Relaxed structures from a DFT study of S on N's site at the prismatic stacking fault on (11-20) in AlN (P63mc)

They can include metastable forms and reference structures, such as a clean host or a free molecule. Learned potentials proposed many of the starting structures, and made any amorphous part.

A guest at one site (Al120N119S, charge +1), relaxed in r2SCAN:
240
Lattice="9.9579 0 0 0 10.7633 0 -2.4895 0 23.4933" pbc="T T T"
Al 0.012 0.9 0.708
N 3.093 0.9 0.706
Al 4.992 0.901 0.709
N 8.072 0.9 0.713
N 0.603 4.491 0.71
Al 2.502 4.492 0.704
N 5.582 4.492 0.711
Al 7.481 4.491 0.709
Al 0.012 6.283 0.71
N 3.092 6.283 0.713
Al 4.992 6.283 0.711
N 8.071 6.283 0.715
N 0.603 9.872 0.714
Al 2.502 9.871 0.709
N 5.582 9.872 0.715
Al 7.481 9.871 0.712
Al 2.5 1.804 2.242
N 0.602 1.803 2.261
N 5.582 1.803 2.261
Al 7.48 1.802 2.255
Al 0.01 3.595 2.256
N 3.091 3.596 2.258
Al 4.991 3.596 2.257
N 8.07 3.594 2.265
N 0.602 7.184 2.265
Al 2.501 7.185 2.256
N 5.581 7.184 2.265
Al 7.48 7.183 2.261
Al 0.011 8.975 2.26
N 3.091 8.976 2.266
Al 4.991 8.975 2.262
N 8.07 8.975 2.268
Al 0.007 0.904 3.801
N 3.094 0.904 3.79
Al 4.993 0.904 3.802
N 8.068 0.905 3.812
N 0.599 4.495 3.812
Al 2.498 4.504 3.794
N 5.579 4.496 3.812
Al 7.478 4.496 3.808
Al 0.009 6.288 3.81
N 3.09 6.295 3.815
Al 4.99 6.29 3.811
N 8.069 6.288 3.819
N 0.6 9.876 3.819
Al 2.499 9.878 3.807
N 5.579 9.875 3.82
Al 7.478 9.875 3.812
Al 2.501 1.813 5.302
Al 7.471 1.806 5.349
N 0.603 1.802 5.363
N 5.573 1.803 5.362
Al 0.005 3.597 5.355
N 3.085 3.608 5.352
Al 4.989 3.601 5.355
N 8.066 3.597 5.37
N 0.598 7.186 5.37
Al 2.498 7.208 5.352
N 5.579 7.189 5.37
Al 7.477 7.188 5.362
Al 0.008 8.975 5.362
N 3.088 8.997 5.376
Al 4.987 8.979 5.366
N 8.066 8.982 5.374
Al -0.017 0.879 6.882
N 3.086 0.927 6.874
Al 4.997 0.902 6.908
N 8.065 0.9 6.9
N 0.597 4.493 6.913
N 5.576 4.495 6.912
Al 7.47 4.51 6.905
Al 2.494 4.564 6.863
Al 0.001 6.285 6.912
N 3.093 6.332 6.908
Al 4.991 6.289 6.913
N 8.063 6.298 6.924
N 0.6 9.865 6.93
Al 2.495 9.889 6.923
N 5.566 9.869 6.937
Al 7.467 9.875 6.917
Al 2.373 1.984 8.201
N 5.647 1.81 8.435
Al 7.532 1.838 8.434
N 3.089 3.675 8.403
N 0.54 1.8 8.452
Al -0.016 3.609 8.47
Al 4.992 3.58 8.457
N 8.07 3.622 8.47
N 0.607 7.168 8.48
Al 2.5 7.191 8.474
N 5.578 7.174 8.484
Al 7.472 7.191 8.481
Al 0.003 8.942 8.467
N 3.09 8.991 8.5
Al 4.991 8.958 8.491
N 8.078 8.974 8.471
Al -0.003 0.892 10.015
Al 5.415 0.906 10.022
N 8.027 0.95 10.011
N 0.608 4.417 10.003
N 5.571 4.412 10.001
Al 2.504 4.489 9.993
Al 7.47 4.491 10.006
Al 0.011 6.273 10.009
Al 4.99 6.273 10.009
N 8.071 6.344 10.01
N 3.091 6.352 10.012
N 0.579 9.794 10.021
N 5.628 9.785 10.024
Al 7.521 9.812 10.025
S 3.159 1.219 10.082
Al 2.442 9.714 10.068
N 3.089 4.407 11.806
N 8.071 4.407 11.807
Al 0.011 4.478 11.814
Al 4.984 4.478 11.813
N 0.602 6.335 11.813
Al 2.499 6.253 11.822
N 5.583 6.33 11.811
Al 7.48 6.265 11.819
Al -0.015 9.825 11.84
N 3.08 9.776 11.841
N 8.077 9.768 11.825
Al 5 9.874 11.824
N 0.534 0.918 11.86
N 5.658 0.929 11.869
Al 7.541 0.856 11.875
Al 2.37 0.773 12.095
N 0.605 3.585 13.34
Al 2.499 3.559 13.345
N 5.574 3.586 13.339
Al 7.468 3.564 13.341
N 3.096 7.136 13.348
Al 0.003 7.175 13.348
Al 4.988 7.178 13.342
N 8.069 7.152 13.346
N 5.571 8.967 13.344
Al -0.018 1.821 13.39
N 3.097 1.769 13.426
Al 5 1.802 13.364
N 8.071 1.784 13.38
Al 2.497 8.896 13.383
Al 7.464 8.925 13.357
N 0.609 8.959 13.356
N 0.601 0.891 14.913
N 5.574 0.892 14.913
Al 7.469 0.876 14.927
Al 0.006 4.485 14.904
N 3.087 4.462 14.897
Al 4.984 4.484 14.903
N 8.065 4.466 14.892
Al 2.496 6.249 14.911
N 0.598 6.274 14.896
N 5.576 6.275 14.894
Al 7.474 6.256 14.906
N 3.085 9.845 14.905
N 8.063 9.848 14.895
Al 0.003 9.862 14.914
Al 4.986 9.863 14.912
Al 2.499 0.875 14.978
N 0.599 3.581 16.447
N 5.579 3.583 16.447
N 3.089 7.162 16.447
N 8.068 7.164 16.445
Al 0.007 1.79 16.47
N 3.094 1.789 16.486
Al 4.992 1.791 16.47
N 8.068 1.784 16.458
Al 2.499 3.579 16.462
Al 7.478 3.579 16.454
Al 0.009 7.167 16.455
Al 4.989 7.167 16.454
N 0.599 8.961 16.452
Al 2.498 8.951 16.468
N 5.578 8.961 16.45
Al 7.478 8.956 16.458
N 0.601 0.889 18.01
Al 2.5 0.888 18.03
N 5.582 0.889 18.01
Al 7.479 0.889 18.014
N -1.888 4.479 17.999
Al 0.01 4.481 18.005
N 3.091 4.48 18.003
Al 4.99 4.481 18.006
N 0.601 6.273 18.001
Al 2.5 6.271 18.009
N 5.58 6.273 18.001
Al 7.479 6.271 18.005
N -1.889 9.859 18.001
Al 0.01 9.86 18.01
N 3.091 9.859 18.006
Al 4.991 9.861 18.009
N -1.887 1.792 19.556
Al 0.011 1.792 19.56
N 3.093 1.793 19.564
Al 4.992 1.792 19.561
N 0.603 3.584 19.552
Al 2.502 3.585 19.559
N 5.582 3.584 19.553
Al 7.48 3.584 19.555
N -1.887 7.172 19.551
Al 0.012 7.172 19.555
N 3.092 7.173 19.553
Al 4.991 7.172 19.556
N 0.603 8.964 19.555
Al 2.502 8.963 19.561
N 5.582 8.964 19.555
Al 7.48 8.964 19.558
N 0.604 0.894 21.106
Al 2.502 0.895 21.112
N 5.583 0.894 21.108
Al 7.481 0.895 21.107
N -1.886 4.486 21.102
Al 0.013 4.485 21.103
N 3.093 4.486 21.104
Al 4.992 4.485 21.105
N 0.603 6.277 21.104
Al 2.502 6.278 21.106
N 5.582 6.277 21.105
Al 7.481 6.278 21.105
N -1.886 9.866 21.104
Al 0.013 9.866 21.106
N 3.093 9.866 21.107
Al 4.992 9.866 21.107
N -1.886 1.798 22.655
Al 0.012 1.797 22.65
N 3.094 1.798 22.657
Al 4.992 1.797 22.655
N 0.603 3.589 22.653
Al 2.503 3.59 22.654
N 5.582 3.589 22.656
Al 7.481 3.59 22.653
N -1.886 7.179 22.654
Al 0.013 7.178 22.653
N 3.093 7.179 22.655
Al 4.992 7.178 22.655
N 0.603 8.97 22.657
Al 2.502 8.97 22.657
N 5.582 8.97 22.658
Al 7.481 8.97 22.655

A guest at one site (Al120N119S, charge +1), relaxed in r2SCAN:
240
Lattice="9.9579 0 0 0 10.7633 0 -2.4895 0 23.4933" pbc="T T T"
Al 0.01 0.895 0.704
N 3.091 0.894 0.706
Al 4.99 0.895 0.705
N 8.07 0.895 0.711
N 0.601 4.486 0.707
Al 2.5 4.486 0.689
N 5.582 4.487 0.708
Al 7.479 4.486 0.702
Al 0.01 6.279 0.704
N 3.091 6.278 0.706
Al 4.991 6.278 0.705
N 8.07 6.278 0.712
N 0.601 9.867 0.712
Al 2.5 9.867 0.702
N 5.581 9.867 0.713
Al 7.479 9.866 0.707
Al 2.498 1.791 2.246
Al 0.006 3.584 2.246
N 3.093 3.581 2.235
Al 4.991 3.584 2.247
Al 2.498 7.179 2.245
N 0.599 1.793 2.262
N 5.579 1.792 2.264
Al 7.477 1.792 2.254
N 8.067 3.585 2.257
N 0.599 7.175 2.263
N 5.579 7.176 2.263
Al 7.478 7.176 2.256
Al 0.008 8.967 2.255
N 3.089 8.969 2.258
Al 4.989 8.969 2.256
N 8.068 8.967 2.264
Al 0.006 0.891 3.802
N 3.086 0.899 3.807
Al 4.985 0.893 3.806
N 8.065 0.895 3.813
N 0.6 4.48 3.807
Al 2.498 4.483 3.752
N 5.574 4.481 3.808
Al 7.471 4.484 3.796
Al 0.005 6.275 3.804
N 3.085 6.275 3.802
Al 4.988 6.276 3.803
N 8.065 6.275 3.817
N 0.597 9.864 3.815
Al 2.497 9.873 3.796
N 5.578 9.866 3.816
Al 7.476 9.866 3.807
Al -0.014 3.566 5.331
N 3.084 3.591 5.318
N 8.063 3.577 5.349
Al 2.497 7.206 5.326
N 3.093 8.972 5.345
N 0.597 1.784 5.37
Al 2.494 1.785 5.352
N 5.564 1.787 5.377
Al 7.465 1.786 5.356
Al 4.996 3.585 5.355
N 0.598 7.17 5.366
N 5.573 7.168 5.366
Al 7.47 7.18 5.357
Al 0.001 8.963 5.357
Al 4.992 8.963 5.358
N 8.062 8.968 5.368
Al 2.381 4.626 6.675
N 3.083 0.849 6.897
Al -0.015 0.859 6.891
Al 4.993 0.869 6.919
N 8.063 0.885 6.905
N 0.539 4.484 6.9
N 5.636 4.488 6.892
Al 7.525 4.512 6.879
Al -0.018 6.298 6.918
N 3.082 6.319 6.892
Al 4.993 6.267 6.912
N 8.061 6.305 6.927
N 0.597 9.841 6.924
Al 2.495 9.821 6.896
N 5.571 9.841 6.927
Al 7.468 9.857 6.918
Al 2.389 1.516 8.474
N 0.549 1.746 8.478
N 5.642 1.733 8.48
Al 7.529 1.756 8.482
Al -0.006 3.558 8.482
S 3.144 3.582 8.476
Al 5.387 3.559 8.483
N 8.034 3.59 8.478
N 5.569 7.15 8.48
N 0.601 7.156 8.481
Al 2.491 7.188 8.483
Al 7.464 7.198 8.49
Al 0.003 8.942 8.487
Al 4.983 8.937 8.486
N 3.088 8.962 8.475
N 8.068 8.976 8.481
Al -0.005 0.861 10.035
N 3.099 0.88 10.011
Al 5.003 0.865 10.008
N 8.077 0.938 10.024
N 0.535 4.431 10.03
N 5.649 4.442 10.048
Al -0.006 6.314 10.031
Al 4.991 6.281 10.024
N 8.071 6.369 10.027
N 0.607 9.775 10.022
Al 2.507 9.793 10.046
N 5.583 9.777 10.018
Al 7.479 9.846 10.024
Al 7.541 4.513 10.05
N 3.079 6.385 10.05
Al 2.373 4.618 10.219
N 0.609 0.949 11.818
Al 2.502 0.866 11.828
Al 7.475 0.884 11.828
N 5.577 0.954 11.81
Al 5.005 4.51 11.844
Al 7.464 6.303 11.838
N 0.624 6.361 11.825
N 5.57 6.366 11.828
N 3.097 9.775 11.84
N 8.074 9.794 11.824
Al 0.011 9.856 11.837
Al 4.995 9.858 11.831
Al -0.012 4.518 11.865
N 3.101 4.491 11.895
N 8.072 4.454 11.85
Al 2.525 6.369 11.89
Al 0.008 1.816 13.341
N 3.092 1.791 13.334
Al 4.986 1.817 13.339
N 8.072 1.789 13.338
N 0.604 3.601 13.352
Al 2.495 3.574 13.376
N 5.583 3.6 13.351
Al 7.473 3.569 13.358
Al 0.006 7.205 13.362
N 3.107 7.202 13.407
Al 4.995 7.214 13.372
N 8.074 7.174 13.357
N 0.606 8.982 13.361
Al 2.496 8.967 13.385
N 5.591 8.989 13.359
Al 7.479 8.955 13.359
N 0.6 0.913 14.894
Al 2.497 0.901 14.907
N 5.579 0.915 14.892
Al 7.477 0.895 14.904
Al 0.006 4.497 14.915
N 3.09 4.483 14.916
Al 4.987 4.498 14.913
N 8.068 4.48 14.902
N 0.6 6.288 14.902
Al 2.497 6.272 14.933
N 5.582 6.288 14.905
Al 7.479 6.271 14.913
Al 0.007 9.886 14.913
N 3.092 9.879 14.914
Al 4.99 9.888 14.913
N 8.069 9.868 14.902
N 3.091 1.8 16.449
N 8.07 1.797 16.446
Al 0.011 1.801 16.453
Al 4.991 1.803 16.453
N 0.602 3.593 16.452
Al 2.501 3.59 16.467
N 5.582 3.594 16.452
Al 7.479 3.588 16.458
Al 0.011 7.184 16.459
N 3.092 7.182 16.464
Al 4.992 7.184 16.461
N 8.071 7.179 16.451
N 0.603 8.977 16.451
Al 2.502 8.975 16.464
N 5.581 8.977 16.451
Al 7.48 8.972 16.457
N 0.603 0.901 17.999
Al 2.502 0.9 18.004
N 5.582 0.901 17.999
Al 7.481 0.899 18.002
N -1.887 4.489 18.003
Al 0.012 4.49 18.006
N 3.093 4.491 18.008
Al 4.992 4.491 18.007
N 0.603 6.282 18.003
Al 2.502 6.282 18.013
N 5.583 6.283 18.005
Al 7.481 6.281 18.006
N -1.886 9.871 18.003
Al 0.012 9.872 18.006
N 3.093 9.873 18.008
Al 4.992 9.873 18.007
N -1.886 1.798 19.551
Al 0.013 1.797 19.551
N 3.093 1.798 19.553
Al 4.992 1.798 19.552
N 0.604 3.589 19.55
Al 2.502 3.59 19.556
N 5.583 3.589 19.552
Al 7.481 3.59 19.553
N -1.886 7.18 19.553
Al 0.012 7.18 19.554
N 3.093 7.181 19.558
Al 4.992 7.18 19.556
N 0.604 8.972 19.552
Al 2.503 8.973 19.557
N 5.583 8.972 19.553
Al 7.481 8.972 19.554
N 0.603 0.897 21.1
Al 2.502 0.898 21.101
N 5.582 0.898 21.102
Al 7.481 0.898 21.1
N -1.886 4.488 21.102
Al 0.012 4.488 21.097
N 3.093 4.489 21.104
Al 4.992 4.488 21.101
N 0.603 6.279 21.102
Al 2.502 6.28 21.104
N 5.583 6.279 21.104
Al 7.481 6.28 21.101
N -1.886 9.87 21.104
Al 0.013 9.869 21.101
N 3.093 9.87 21.106
Al 4.992 9.869 21.103
Al 0.012 1.795 22.646
Al 4.991 1.795 22.65
N 0.603 3.586 22.645
Al 2.502 3.588 22.648
Al 7.48 3.587 22.646
Al 0.012 7.178 22.647
Al 7.48 8.97 22.65
N -1.887 1.796 22.653
N 3.092 1.796 22.654
N 5.582 3.587 22.652
N -1.887 7.178 22.654
N 3.092 7.178 22.655
Al 4.991 7.178 22.651
N 0.603 8.969 22.651
Al 2.502 8.97 22.651
N 5.582 8.969 22.655

A guest at one site (Al120N119S, charge +1), relaxed in r2SCAN:
240
Lattice="9.9579 0 0 0 10.7633 0 -2.4895 0 23.4933" pbc="T T T"
Al 0.006 0.896 0.693
N 3.093 0.893 0.682
Al 4.992 0.896 0.695
N 8.067 0.897 0.705
N 0.599 4.487 0.708
Al 2.498 4.491 0.692
N 5.579 4.488 0.708
Al 7.478 4.487 0.702
Al 0.008 6.28 0.702
N 3.089 6.282 0.706
Al 4.99 6.281 0.703
N 8.068 6.279 0.711
N 0.599 9.869 0.709
Al 2.499 9.867 0.695
N 5.579 9.868 0.711
Al 7.477 9.867 0.702
Al 2.499 1.797 2.199
Al 7.472 1.796 2.243
Al 4.988 3.59 2.25
Al 2.497 7.186 2.243
N 0.6 1.795 2.254
N 5.575 1.795 2.256
Al 0.005 3.589 2.25
N 3.086 3.589 2.25
N 8.065 3.587 2.264
N 0.598 7.178 2.262
N 5.578 7.18 2.263
Al 7.476 7.179 2.254
Al 0.006 8.969 2.251
N 3.086 8.977 2.258
Al 4.985 8.971 2.255
N 8.065 8.972 2.263
Al -0.014 0.882 3.78
N 3.085 0.906 3.764
Al 4.996 0.902 3.804
N 8.063 0.89 3.797
N 0.599 4.487 3.81
Al 2.497 4.521 3.773
N 5.574 4.486 3.811
Al 7.47 4.493 3.803
Al 0.001 6.28 3.804
N 3.093 6.288 3.794
Al 4.992 6.28 3.806
N 8.062 6.281 3.814
N 0.598 9.864 3.818
Al 2.495 9.864 3.804
N 5.564 9.867 3.824
Al 7.465 9.862 3.806
Al 2.387 1.935 5.126
N 0.541 1.805 5.35
N 5.635 1.809 5.342
Al 7.528 1.819 5.331
N 3.082 3.635 5.34
Al 2.497 7.135 5.347
Al -0.013 8.946 5.343
Al -0.015 3.621 5.365
Al 4.995 3.591 5.361
N 8.062 3.616 5.373
N 0.597 7.162 5.372
N 5.571 7.162 5.376
Al 7.469 7.166 5.367
N 3.083 8.929 5.356
Al 4.995 8.957 5.372
N 8.063 8.959 5.357
Al 0 0.889 6.93
S 3.122 0.92 6.943
Al 5.376 0.888 6.93
N 8.032 0.906 6.932
N 0.595 4.474 6.931
Al 2.49 4.495 6.927
N 5.561 4.468 6.931
Al 7.461 4.502 6.928
Al 0.001 6.271 6.929
N 3.079 6.284 6.933
Al 4.981 6.266 6.93
N 8.06 6.29 6.932
Al 2.387 9.603 6.928
N 0.539 9.827 6.931
N 5.637 9.818 6.931
Al 7.529 9.827 6.929
N 0.548 1.8 8.516
N 5.64 1.804 8.521
Al 7.523 1.839 8.533
Al -0.016 3.603 8.498
N 3.093 3.648 8.521
Al 4.995 3.574 8.503
N 8.068 3.622 8.489
N 0.605 7.156 8.49
Al 2.497 7.16 8.517
N 5.579 7.158 8.486
Al 7.469 7.185 8.498
Al -0.014 8.927 8.523
N 3.091 8.94 8.503
Al 4.994 8.939 8.492
N 8.07 8.965 8.505
Al 2.381 1.971 8.758
Al -0.013 0.876 10.047
Al 5.007 0.901 10.033
N 8.072 0.948 10.033
N 0.616 4.426 10.019
N 5.584 4.428 10.021
Al 2.509 4.545 10.048
Al 7.476 4.498 10.029
Al 0.009 6.278 10.029
Al 5 6.283 10.03
N 8.074 6.344 10.02
N 3.105 6.362 10.045
N 0.61 9.802 10.016
N 5.571 9.807 10.01
Al 2.504 9.864 10.029
Al 7.469 9.861 10.028
N 3.103 0.976 10.076
N 0.606 0.947 11.83
Al 7.482 0.882 11.842
N 5.59 0.951 11.828
N 3.098 4.433 11.834
N 8.079 4.421 11.82
Al 0.016 4.488 11.831
Al 4.995 4.493 11.833
N 0.609 6.344 11.823
N 5.592 6.345 11.825
Al 7.486 6.278 11.833
N 3.095 9.789 11.824
N 8.075 9.791 11.82
Al 0.013 9.854 11.835
Al 4.991 9.864 11.83
Al 2.5 0.872 11.869
Al 2.505 6.29 11.851
Al 4.991 1.814 13.35
N 8.076 1.783 13.349
N 0.608 3.592 13.346
N 5.587 3.595 13.346
Al 7.479 3.564 13.345
N 5.587 8.977 13.349
Al 0.008 1.813 13.351
N 3.099 1.785 13.36
Al 2.5 3.566 13.351
Al 0.009 7.194 13.352
N 3.101 7.169 13.363
Al 4.993 7.197 13.352
N 8.077 7.165 13.351
Al 2.5 8.943 13.357
Al 7.477 8.943 13.35
N 0.609 8.972 13.352
N 0.602 0.902 14.897
Al 2.499 0.887 14.913
N 5.581 0.903 14.897
Al 7.478 0.885 14.905
Al 0.01 4.492 14.903
N 3.092 4.476 14.898
Al 4.99 4.493 14.904
N 8.071 4.475 14.893
N 0.603 6.282 14.897
Al 2.5 6.265 14.911
N 5.582 6.283 14.898
Al 7.479 6.265 14.905
Al 0.009 9.875 14.905
N 3.091 9.86 14.898
Al 4.989 9.876 14.905
N 8.07 9.858 14.895
Al 0.012 1.796 16.45
N 8.072 1.791 16.446
N 0.603 3.588 16.445
N 5.582 3.589 16.446
Al 7.481 3.584 16.449
N 3.093 7.173 16.45
N 8.072 7.173 16.446
N 0.603 8.969 16.446
N 5.582 8.97 16.446
Al 7.481 8.965 16.45
N 3.093 1.792 16.451
Al 4.992 1.796 16.451
Al 2.503 3.584 16.452
Al 0.013 7.177 16.45
Al 4.992 7.177 16.451
Al 2.502 8.965 16.453
N 0.604 0.895 17.996
Al 2.503 0.895 18.001
N 5.583 0.896 17.998
Al 7.481 0.895 17.998
N -1.886 4.484 17.997
Al 0.013 4.486 17.997
N 3.093 4.485 17.999
Al 4.992 4.486 17.999
N 0.604 6.278 17.998
Al 2.503 6.277 18.002
N 5.583 6.278 17.999
Al 7.481 6.277 17.999
N -1.886 9.866 17.998
Al 0.013 9.867 17.998
N 3.093 9.866 17.999
Al 4.992 9.867 17.999
N -1.886 1.795 19.547
Al 0.013 1.795 19.543
N 3.094 1.795 19.549
Al 4.992 1.795 19.547
N 0.604 3.587 19.547
Al 2.503 3.587 19.548
N 5.583 3.587 19.549
Al 7.481 3.587 19.546
N -1.886 7.176 19.549
Al 0.013 7.176 19.547
Al 4.992 7.176 19.549
N 0.604 8.968 19.548
Al 2.503 8.968 19.549
N 5.583 8.968 19.549
Al 7.481 8.968 19.547
N 3.093 7.177 19.55
N 0.604 0.895 21.091
Al 2.502 0.897 21.094
N 5.582 0.896 21.098
Al 7.48 0.896 21.093
N -1.887 4.487 21.099
Al 0.012 4.487 21.092
N 3.093 4.487 21.1
Al 4.991 4.486 21.096
N 0.603 6.278 21.098
Al 2.502 6.279 21.097
N 5.582 6.278 21.101
Al 7.48 6.279 21.096
N -1.887 9.868 21.1
Al 0.013 9.867 21.094
N 3.092 9.868 21.101
Al 4.991 9.867 21.097
N -1.888 1.797 22.647
Al 0.011 1.797 22.629
N 3.092 1.797 22.648
Al 4.99 1.796 22.642
N 0.602 3.588 22.646
Al 2.501 3.589 22.644
Al 7.479 3.589 22.644
Al 0.011 7.177 22.642
Al 4.99 7.177 22.647
N 0.602 8.968 22.648
Al 2.501 8.969 22.646
Al 7.479 8.969 22.645
N 5.58 3.588 22.652
N -1.888 7.177 22.651
N 3.091 7.177 22.652
N 5.58 8.969 22.652

A guest at one site (Al120N119S, charge +1), relaxed in r2SCAN:
240
Lattice="9.9579 0 0 0 10.7633 0 -2.4895 0 23.4933" pbc="T T T"
Al 2.499 4.485 0.646
Al 0.007 0.895 0.697
N 3.087 0.902 0.704
Al 4.985 0.897 0.701
N 8.065 0.897 0.709
N 0.601 4.484 0.701
N 5.575 4.485 0.703
Al 7.472 4.486 0.69
Al 0.006 6.279 0.697
N 3.086 6.277 0.697
Al 4.989 6.279 0.697
N 8.066 6.277 0.71
N 0.598 9.868 0.709
Al 2.497 9.875 0.69
N 5.578 9.87 0.709
Al 7.476 9.868 0.701
Al -0.013 3.572 2.226
N 3.085 3.593 2.21
N 8.064 3.577 2.244
Al 2.498 7.208 2.22
Al 7.471 7.181 2.25
N 3.093 8.975 2.24
N 0.598 1.79 2.265
Al 2.495 1.787 2.25
N 5.564 1.793 2.271
Al 7.465 1.787 2.252
Al 4.996 3.591 2.25
N 0.599 7.176 2.258
N 5.574 7.175 2.259
Al 0.001 8.969 2.25
Al 4.992 8.969 2.252
N 8.063 8.969 2.261
Al 2.386 4.622 3.571
N 3.084 0.849 3.8
Al -0.013 0.872 3.789
Al 4.995 0.882 3.819
N 8.063 0.882 3.802
N 0.541 4.495 3.795
N 5.637 4.499 3.787
Al 7.529 4.506 3.777
Al -0.014 6.31 3.813
N 3.083 6.32 3.786
Al 4.995 6.28 3.808
N 8.063 6.302 3.819
Al 2.497 9.819 3.794
N 0.598 9.851 3.818
N 5.571 9.852 3.821
Al 7.469 9.852 3.814
Al 2.388 1.512 5.377
N 5.636 1.746 5.379
Al 7.53 1.743 5.377
N 0.541 1.755 5.379
Al 0.001 3.583 5.378
S 3.126 3.593 5.383
Al 5.382 3.582 5.378
N 8.032 3.588 5.38
N 0.596 7.167 5.38
Al 2.493 7.173 5.378
N 5.562 7.16 5.38
Al 7.464 7.182 5.378
Al 0.003 8.965 5.378
N 3.08 8.963 5.379
Al 4.983 8.96 5.378
N 8.061 8.972 5.379
Al 4.994 0.872 6.934
Al -0.017 6.302 6.941
Al 4.993 6.271 6.947
N 8.062 6.31 6.938
N 0.597 9.843 6.939
N 5.571 9.843 6.936
Al 7.468 9.86 6.94
Al -0.015 0.862 6.963
N 3.083 0.854 6.954
N 8.063 0.888 6.953
N 0.539 4.488 6.962
N 5.637 4.492 6.97
Al 7.528 4.515 6.977
N 3.083 6.328 6.971
Al 2.496 9.826 6.96
Al 2.383 4.634 7.187
N 0.606 1.78 8.487
Al 2.495 1.807 8.504
N 5.572 1.784 8.481
Al 7.465 1.807 8.504
Al -0.014 3.548 8.533
N 3.093 3.599 8.542
Al 4.996 3.569 8.508
N 8.071 3.586 8.51
N 0.607 7.166 8.497
Al 2.497 7.227 8.542
N 5.581 7.165 8.497
Al 7.47 7.201 8.511
Al 0.001 8.946 8.509
Al 4.992 8.947 8.508
N 3.101 8.982 8.515
N 8.071 8.977 8.494
Al 0.014 0.892 10.027
Al 4.993 0.895 10.023
N 3.098 0.966 10.021
N 8.076 0.961 10.017
N 0.613 4.415 10.028
N 5.585 4.419 10.027
Al 7.478 4.485 10.036
Al 0.014 6.272 10.028
N 3.096 6.333 10.03
Al 4.994 6.274 10.03
N 8.078 6.335 10.016
N 0.609 9.805 10.018
N 5.59 9.809 10.018
Al 2.504 9.881 10.034
Al 7.484 9.872 10.025
Al 2.507 4.473 10.083
Al 2.507 0.9 11.832
Al 7.484 0.896 11.827
N 0.611 0.963 11.819
N 5.589 0.965 11.818
N 8.078 4.425 11.826
Al 0.013 4.49 11.837
Al 5.001 4.493 11.839
N 0.61 6.343 11.822
Al 2.506 6.285 11.841
N 5.591 6.345 11.822
Al 7.486 6.28 11.829
N 3.101 9.81 11.824
N 8.08 9.806 11.819
Al 0.016 9.871 11.828
Al 4.997 9.874 11.828
N 3.106 4.432 11.851
Al 0.011 1.817 13.344
N 3.1 1.789 13.35
Al 4.992 1.818 13.345
N 8.078 1.787 13.345
N 0.61 3.597 13.35
Al 7.481 3.566 13.348
Al 0.011 7.201 13.345
Al 4.992 7.203 13.346
N 8.079 7.171 13.346
N 0.611 8.98 13.345
Al 2.502 8.954 13.347
N 5.59 8.982 13.345
Al 7.481 8.951 13.343
Al 2.5 3.567 13.361
N 5.591 3.597 13.352
N 3.101 7.176 13.352
N 0.603 0.906 14.892
Al 2.501 0.889 14.902
N 5.582 0.906 14.893
Al 7.48 0.888 14.899
Al 0.011 4.498 14.901
N 3.093 4.482 14.902
Al 4.991 4.498 14.903
N 8.072 4.481 14.895
N 0.603 6.288 14.893
Al 2.501 6.272 14.904
N 5.582 6.289 14.894
Al 7.48 6.271 14.899
Al 0.011 9.879 14.899
N 3.093 9.863 14.895
Al 4.991 9.88 14.9
N 8.072 9.862 14.893
Al 0.014 1.799 16.445
N 3.093 1.795 16.445
Al 4.993 1.799 16.446
N 8.072 1.794 16.443
N 0.604 3.591 16.442
Al 2.503 3.587 16.45
N 5.583 3.591 16.445
Al 7.482 3.587 16.446
Al 0.014 7.181 16.445
N 3.094 7.178 16.446
Al 4.993 7.181 16.446
N 8.072 7.177 16.443
N 0.604 8.973 16.442
Al 2.503 8.969 16.447
N 5.583 8.974 16.444
Al 7.482 8.969 16.445
N 0.604 0.898 17.994
Al 2.503 0.897 17.995
N 5.583 0.899 17.996
Al 7.482 0.897 17.994
N -1.886 4.487 17.995
Al 0.013 4.488 17.99
N 3.094 4.488 17.997
Al 4.993 4.488 17.995
N 0.604 6.28 17.994
Al 2.503 6.28 17.995
N 5.583 6.281 17.996
Al 7.482 6.279 17.994
N -1.886 9.868 17.995
Al 0.013 9.87 17.993
N 3.094 9.869 17.997
Al 4.992 9.87 17.995
N -1.886 1.796 19.546
Al 0.013 1.796 19.54
N 3.093 1.796 19.548
Al 4.992 1.796 19.544
N 0.604 3.587 19.538
Al 2.503 3.588 19.542
N 5.582 3.588 19.545
Al 7.48 3.588 19.54
N -1.886 7.179 19.546
Al 0.013 7.179 19.539
N 3.093 7.179 19.547
Al 4.992 7.179 19.544
N 0.603 8.97 19.544
Al 2.503 8.971 19.544
N 5.582 8.97 19.547
Al 7.481 8.971 19.543
N 0.602 0.896 21.094
Al 2.501 0.897 21.093
N 5.581 0.897 21.098
Al 7.479 0.897 21.091
N -1.888 4.488 21.094
Al 0.011 4.488 21.076
N 3.093 4.488 21.095
Al 4.991 4.487 21.089
N 0.602 6.279 21.093
Al 2.502 6.28 21.091
N 5.581 6.279 21.098
Al 7.479 6.28 21.091
N -1.888 9.868 21.098
Al 0.011 9.868 21.088
N 3.092 9.868 21.099
Al 4.991 9.868 21.093
N -1.89 1.796 22.649
Al 0.01 1.794 22.635
Al 4.988 1.794 22.642
N 0.604 3.583 22.622
Al 2.503 3.586 22.635
N 5.578 3.587 22.645
Al 7.475 3.587 22.633
N -1.89 7.177 22.649
Al 0.009 7.181 22.632
N 3.09 7.178 22.649
Al 4.989 7.177 22.643
N 0.6 8.972 22.645
Al 2.5 8.971 22.643
Al 7.477 8.97 22.642
N 3.09 1.795 22.652
N 5.579 8.969 22.651
